Relaxed structures from a DFT study of SiClOH adsorbed on Si-terminated tetragonal WSi2(112)

They can include metastable forms and reference structures, such as a clean host or a free molecule. Learned potentials proposed many of the starting structures, and made any amorphous part.

A slab (ClHOSi61W24), relaxed in rev-vdW-DF2 with the first 48 atoms held:
88
Lattice="12.8777 0 0 -3.2607 9.6582 0 0 0 25" pbc="T T F"
Si 3.079 3.092 6
Si 9.518 3.092 6
Si -0.154 6.311 6
Si 6.285 6.311 6
Si 3.051 9.531 6
Si 9.49 9.531 6
Si 5.51 2.3 6.67
Si 11.949 2.3 6.67
Si 2.276 5.519 6.67
Si 8.715 5.519 6.67
Si -0.957 8.739 6.67
Si 5.482 8.739 6.67
W 1.479 1.485 7.322
W 7.918 1.485 7.322
W 4.685 4.705 7.322
W 11.124 4.705 7.322
W 1.451 7.924 7.322
W 7.89 7.924 7.322
Si 3.887 0.671 7.973
Si 10.326 0.671 7.973
Si 0.654 3.89 7.973
Si 7.093 3.89 7.973
Si 3.86 7.109 7.973
Si 10.299 7.109 7.973
Si 3.085 3.098 8.643
Si 9.524 3.098 8.643
Si -0.148 6.317 8.643
Si 6.29 6.317 8.643
Si 3.057 9.537 8.643
Si 9.496 9.537 8.643
W 5.493 2.283 9.294
W 11.932 2.283 9.294
W 2.26 5.503 9.294
W 8.699 5.503 9.294
W -0.973 8.722 9.294
W 5.465 8.722 9.294
Si 1.462 1.468 9.946
Si 7.901 1.468 9.946
Si 4.668 4.688 9.946
Si 11.107 4.688 9.946
Si 1.435 7.907 9.946
Si 7.874 7.907 9.946
Si 3.893 0.676 10.616
Si 10.332 0.676 10.616
Si 0.66 3.896 10.616
Si 7.099 3.896 10.616
Si 3.866 7.115 10.616
Si 10.304 7.115 10.616
W 3.075 3.084 11.272
W 9.517 3.085 11.27
W -0.16 6.307 11.273
W 6.281 6.317 11.278
W 3.053 9.525 11.275
W 9.489 9.529 11.284
Si 5.509 2.295 11.88
Si 11.927 2.306 11.887
Si 2.266 5.513 11.873
Si 8.708 5.522 11.882
Si -0.964 8.732 11.883
Si 5.486 8.74 11.933
Si 1.499 1.458 12.704
Si 7.909 1.44 12.771
Si 4.67 4.662 12.76
Si 11.119 4.669 12.756
Si 1.433 7.884 12.754
Si 7.86 7.902 12.773
W 3.921 0.704 13.185
W 10.374 0.727 13.245
W 0.699 3.939 13.18
W 7.124 3.92 13.178
W 3.864 7.127 13.161
W 10.325 7.141 13.183
Si 3.097 3.042 13.891
Si 9.523 3.056 13.871
Si 6.306 6.239 13.88
Si -0.154 6.254 13.891
Si 9.5 9.443 13.9
Si 3.058 9.479 13.887
Si -0.513 2.123 14.352
Si 5.746 2.199 14.39
Si 2.515 5.415 14.374
Si 8.981 5.386 14.395
Si -0.684 8.606 14.386
Si 5.559 8.439 14.548
Si 9.961 0.402 15.704
O 9.11 1.523 16.584
Cl 8.11 9.25 17.044
H 8.998 1.339 17.532

A slab (ClHOSi61W24), relaxed in rev-vdW-DF2 with the first 48 atoms held:
88
Lattice="12.8777 0 0 -3.2607 9.6582 0 0 0 25" pbc="T T F"
Si 3.079 3.092 6
Si 9.518 3.092 6
Si -0.154 6.311 6
Si 6.285 6.311 6
Si 3.051 9.531 6
Si 9.49 9.531 6
Si 5.51 2.3 6.67
Si 11.949 2.3 6.67
Si 2.276 5.519 6.67
Si 8.715 5.519 6.67
Si -0.957 8.739 6.67
Si 5.482 8.739 6.67
W 1.479 1.485 7.322
W 7.918 1.485 7.322
W 4.685 4.705 7.322
W 11.124 4.705 7.322
W 1.451 7.924 7.322
W 7.89 7.924 7.322
Si 3.887 0.671 7.973
Si 10.326 0.671 7.973
Si 0.654 3.89 7.973
Si 7.093 3.89 7.973
Si 3.86 7.109 7.973
Si 10.299 7.109 7.973
Si 3.085 3.098 8.643
Si 9.524 3.098 8.643
Si -0.148 6.317 8.643
Si 6.29 6.317 8.643
Si 3.057 9.537 8.643
Si 9.496 9.537 8.643
W 5.493 2.283 9.294
W 11.932 2.283 9.294
W 2.26 5.503 9.294
W 8.699 5.503 9.294
W -0.973 8.722 9.294
W 5.465 8.722 9.294
Si 1.462 1.468 9.946
Si 7.901 1.468 9.946
Si 4.668 4.688 9.946
Si 11.107 4.688 9.946
Si 1.435 7.907 9.946
Si 7.874 7.907 9.946
Si 3.893 0.676 10.616
Si 10.332 0.676 10.616
Si 0.66 3.896 10.616
Si 7.099 3.896 10.616
Si 3.866 7.115 10.616
Si 10.304 7.115 10.616
W 3.075 3.098 11.277
W 9.512 3.087 11.274
W -0.152 6.305 11.275
W 6.282 6.31 11.286
W 3.051 9.524 11.27
W 9.486 9.523 11.272
Si 5.503 2.302 11.882
Si 11.938 2.294 11.873
Si 2.28 5.52 11.932
Si 8.707 5.513 11.884
Si -0.957 8.733 11.879
Si 5.46 8.745 11.884
Si 7.91 7.896 12.706
Si 1.464 1.442 12.757
Si 7.914 1.451 12.755
Si 4.653 4.681 12.771
Si 11.106 4.666 12.755
Si 1.443 7.879 12.774
W 3.919 0.699 13.177
W 10.371 0.721 13.18
W 0.659 3.907 13.162
W 7.119 3.921 13.184
W 10.332 7.143 13.184
W 3.906 7.166 13.247
Si 3.099 3.014 13.877
Si 9.518 3.036 13.892
Si 6.292 6.222 13.905
Si -0.146 6.26 13.888
Si 3.06 9.496 13.868
Si 9.509 9.481 13.891
Si 5.902 8.563 14.345
Si -0.689 2.195 14.373
Si 5.773 2.167 14.397
Si 8.988 5.388 14.387
Si -0.723 8.638 14.386
Si 2.362 5.207 14.549
Si 3.516 6.813 15.709
O 4.771 6.35 16.694
Cl 2.278 8.004 16.919
H 4.569 6.234 17.638

A slab (ClHOSi61W24), relaxed in rev-vdW-DF2 with the first 48 atoms held:
88
Lattice="12.8777 0 0 -3.2607 9.6582 0 0 0 25" pbc="T T F"
Si 3.079 3.092 6
Si 9.518 3.092 6
Si -0.154 6.311 6
Si 6.285 6.311 6
Si 3.051 9.531 6
Si 9.49 9.531 6
Si 5.51 2.3 6.67
Si 11.949 2.3 6.67
Si 2.276 5.519 6.67
Si 8.715 5.519 6.67
Si -0.957 8.739 6.67
Si 5.482 8.739 6.67
W 1.479 1.485 7.322
W 7.918 1.485 7.322
W 4.685 4.705 7.322
W 11.124 4.705 7.322
W 1.451 7.924 7.322
W 7.89 7.924 7.322
Si 3.887 0.671 7.973
Si 10.326 0.671 7.973
Si 0.654 3.89 7.973
Si 7.093 3.89 7.973
Si 3.86 7.109 7.973
Si 10.299 7.109 7.973
Si 3.085 3.098 8.643
Si 9.524 3.098 8.643
Si -0.148 6.317 8.643
Si 6.29 6.317 8.643
Si 3.057 9.537 8.643
Si 9.496 9.537 8.643
W 5.493 2.283 9.294
W 11.932 2.283 9.294
W 2.26 5.503 9.294
W 8.699 5.503 9.294
W -0.973 8.722 9.294
W 5.465 8.722 9.294
Si 1.462 1.468 9.946
Si 7.901 1.468 9.946
Si 4.668 4.688 9.946
Si 11.107 4.688 9.946
Si 1.435 7.907 9.946
Si 7.874 7.907 9.946
Si 3.893 0.676 10.616
Si 10.332 0.676 10.616
Si 0.66 3.896 10.616
Si 7.099 3.896 10.616
Si 3.866 7.115 10.616
Si 10.304 7.115 10.616
W 3.081 3.086 11.267
W 9.522 3.077 11.27
W -0.158 6.308 11.274
W 6.284 6.313 11.278
W 3.043 9.527 11.27
W 9.483 9.532 11.279
Si 5.5 2.299 11.88
Si 2.276 5.519 11.876
Si 8.715 5.513 11.882
Si -0.964 8.729 11.879
Si 5.459 8.75 11.854
Si 11.936 2.289 11.961
Si 1.495 1.48 12.672
Si 7.895 7.887 12.745
Si 7.888 1.451 12.767
Si 4.663 4.667 12.766
Si 11.126 4.663 12.757
Si 1.431 7.882 12.761
W 3.906 0.701 13.181
W 0.705 3.918 13.174
W 7.121 3.919 13.173
W 3.879 7.141 13.178
W 10.333 7.142 13.186
W 10.335 0.7 13.252
Si 3.088 3.04 13.89
Si 9.504 3.058 13.865
Si -0.153 6.239 13.897
Si 6.306 6.224 13.898
Si 3.046 9.49 13.887
Si 9.496 9.484 13.874
Si 5.712 8.538 14.296
Si 5.719 2.208 14.389
Si 2.467 5.429 14.364
Si 8.98 5.394 14.394
Si -0.711 8.611 14.379
Si -0.394 2.157 14.629
Si 10.721 1.077 15.729
O 9.581 1.842 16.667
Cl 8.202 9.205 17
H 9.711 1.783 17.629

A slab (ClHOSi61W24), relaxed in rev-vdW-DF2 with the first 48 atoms held:
88
Lattice="12.8777 0 0 -3.2607 9.6582 0 0 0 25" pbc="T T F"
Si 3.079 3.092 6
Si 9.518 3.092 6
Si -0.154 6.311 6
Si 6.285 6.311 6
Si 3.051 9.531 6
Si 9.49 9.531 6
Si 5.51 2.3 6.67
Si 11.949 2.3 6.67
Si 2.276 5.519 6.67
Si 8.715 5.519 6.67
Si -0.957 8.739 6.67
Si 5.482 8.739 6.67
W 1.479 1.485 7.322
W 7.918 1.485 7.322
W 4.685 4.705 7.322
W 11.124 4.705 7.322
W 1.451 7.924 7.322
W 7.89 7.924 7.322
Si 3.887 0.671 7.973
Si 10.326 0.671 7.973
Si 0.654 3.89 7.973
Si 7.093 3.89 7.973
Si 3.86 7.109 7.973
Si 10.299 7.109 7.973
Si 3.085 3.098 8.643
Si 9.524 3.098 8.643
Si -0.148 6.317 8.643
Si 6.29 6.317 8.643
Si 3.057 9.537 8.643
Si 9.496 9.537 8.643
W 5.493 2.283 9.294
W 11.932 2.283 9.294
W 2.26 5.503 9.294
W 8.699 5.503 9.294
W -0.973 8.722 9.294
W 5.465 8.722 9.294
Si 1.462 1.468 9.946
Si 7.901 1.468 9.946
Si 4.668 4.688 9.946
Si 11.107 4.688 9.946
Si 1.435 7.907 9.946
Si 7.874 7.907 9.946
Si 3.893 0.676 10.616
Si 10.332 0.676 10.616
Si 0.66 3.896 10.616
Si 7.099 3.896 10.616
Si 3.866 7.115 10.616
Si 10.304 7.115 10.616
W 3.088 3.085 11.29
W 9.508 3.092 11.274
W -0.141 6.321 11.32
W 6.285 6.303 11.267
W 3.046 9.533 11.272
W 9.483 9.53 11.27
Si 5.504 2.289 11.881
Si 11.936 2.296 11.879
Si 2.259 5.522 11.925
Si 8.708 5.512 11.88
Si -0.952 8.727 11.88
Si 5.481 8.741 11.873
Si 1.43 1.468 12.736
Si 7.899 1.462 12.749
Si 4.691 4.683 12.708
Si 11.075 4.671 12.749
Si 1.456 7.917 12.729
Si 7.86 7.898 12.75
W 3.919 0.699 13.193
W 10.353 0.705 13.187
W 0.669 3.9 13.159
W 7.115 3.924 13.184
W 3.909 7.136 13.159
W 10.322 7.144 13.175
Si 3.043 3.031 13.9
Si 9.486 3.096 13.897
Si -0.265 6.232 13.933
Si 6.269 6.299 13.883
Si 3.056 9.495 13.878
Si 9.424 9.54 13.882
Si 5.66 2.258 14.39
Si 11.911 2.465 14.386
Si 8.706 5.642 14.394
Si 5.532 8.77 14.374
Si -1.114 8.996 14.361
Si 2.61 5.348 14.468
Si 1.081 6.367 15.905
H 1.488 8.563 16.092
O 1.342 7.798 16.683
Cl 0.135 5.213 17.338

A slab (ClHOSi61W24), relaxed in rev-vdW-DF2 with the first 48 atoms held:
88
Lattice="12.8777 0 0 -3.2607 9.6582 0 0 0 25" pbc="T T F"
Si 3.079 3.092 6
Si 9.518 3.092 6
Si -0.154 6.311 6
Si 6.285 6.311 6
Si 3.051 9.531 6
Si 9.49 9.531 6
Si 5.51 2.3 6.67
Si 11.949 2.3 6.67
Si 2.276 5.519 6.67
Si 8.715 5.519 6.67
Si -0.957 8.739 6.67
Si 5.482 8.739 6.67
W 1.479 1.485 7.322
W 7.918 1.485 7.322
W 4.685 4.705 7.322
W 11.124 4.705 7.322
W 1.451 7.924 7.322
W 7.89 7.924 7.322
Si 3.887 0.671 7.973
Si 10.326 0.671 7.973
Si 0.654 3.89 7.973
Si 7.093 3.89 7.973
Si 3.86 7.109 7.973
Si 10.299 7.109 7.973
Si 3.085 3.098 8.643
Si 9.524 3.098 8.643
Si -0.148 6.317 8.643
Si 6.29 6.317 8.643
Si 3.057 9.537 8.643
Si 9.496 9.537 8.643
W 5.493 2.283 9.294
W 11.932 2.283 9.294
W 2.26 5.503 9.294
W 8.699 5.503 9.294
W -0.973 8.722 9.294
W 5.465 8.722 9.294
Si 1.462 1.468 9.946
Si 7.901 1.468 9.946
Si 4.668 4.688 9.946
Si 11.107 4.688 9.946
Si 1.435 7.907 9.946
Si 7.874 7.907 9.946
Si 3.893 0.676 10.616
Si 10.332 0.676 10.616
Si 0.66 3.896 10.616
Si 7.099 3.896 10.616
Si 3.866 7.115 10.616
Si 10.304 7.115 10.616
W 3.07 3.093 11.268
W 9.515 3.094 11.272
W -0.164 6.311 11.273
W 6.294 6.306 11.287
W 3.065 9.539 11.32
W 9.492 9.522 11.267
Si 5.513 2.291 11.879
Si 11.947 2.301 11.872
Si 2.263 5.517 11.882
Si 8.709 5.508 11.88
Si -0.963 8.73 11.88
Si 5.464 8.74 11.93
Si 7.923 1.478 12.743
Si 4.632 4.685 12.738
Si 11.103 4.676 12.747
Si 7.904 7.902 12.693
Si 1.45 1.459 12.754
Si 1.408 7.891 12.761
W 3.91 0.708 13.174
W 10.379 0.698 13.158
W 0.68 3.923 13.19
W 7.121 3.921 13.185
W 3.872 7.115 13.164
W 10.321 7.14 13.186
Si 9.51 3.039 13.893
Si 3.024 3.101 13.88
Si 6.246 6.242 13.894
Si -0.181 6.313 13.892
Si 2.95 9.485 13.923
Si 9.479 9.514 13.882
Si 12.006 2.32 14.37
Si 5.379 2.534 14.367
Si 8.893 5.439 14.386
Si 2.252 5.653 14.399
Si -0.956 8.848 14.395
Si 5.869 8.549 14.464
Si 4.242 9.322 15.924
H 3.155 7.491 16.567
O 3.442 8.332 16.976
Cl 7.865 1.361 17.055
